Relaxed crystal structures

KHgO (I4/mmm), relaxed in r2SCAN+rVV10:
{"group": "I4/mmm", "cell": {"a": 3.81, "c": 19.295}, "sites": [["K", "4e", 0, 0, 0.3079], ["Hg", "4e", 0, 0, 0.0667], ["O", "4e", 0, 0, 0.17]]}

K3AuO2 (Ibam), relaxed in r2SCAN+rVV10:
{"group": "Ibam", "cell": {"a": 5.923, "b": 11.639, "c": 6.922}, "sites": [["K", "4b", 0.5, 0, 0.25], ["K", "8g", 0, 0.2358, 0.25], ["Au", "4c", 0, 0, 0], ["O", "8j", 0.2464, 0.1242, 0]]}

K2CdO2 (I4/mmm), relaxed in r2SCAN+rVV10:
{"group": "I4/mmm", "cell": {"a": 3.83, "c": 14.082}, "sites": [["K", "4e", 0, 0, 0.327], ["Cd", "2a", 0, 0, 0], ["O", "4e", 0, 0, 0.1388]]}

K4Hg3O4 (P4/mmm), relaxed in r2SCAN+rVV10:
{"group": "P4/mmm", "cell": {"a": 3.832, "c": 16.601}, "sites": [["Hg", "1a", 0, 0, 0], ["O", "2g", 0, 0, 0.1184], ["K", "2g", 0, 0, 0.2772], ["Hg", "2h", 0.5, 0.5, 0.4225], ["O", "2h", 0.5, 0.5, 0.3024], ["K", "2h", 0.5, 0.5, 0.1429]]}

K2LiAuO2 (P4/mmm), relaxed in r2SCAN+rVV10:
{"group": "P4/mmm", "cell": {"a": 3.924, "c": 7.445}, "sites": [["Au", "1a", 0, 0, 0], ["Li", "1b", 0, 0, 0.5], ["O", "2g", 0, 0, 0.269], ["K", "2h", 0.5, 0.5, 0.2394]]}
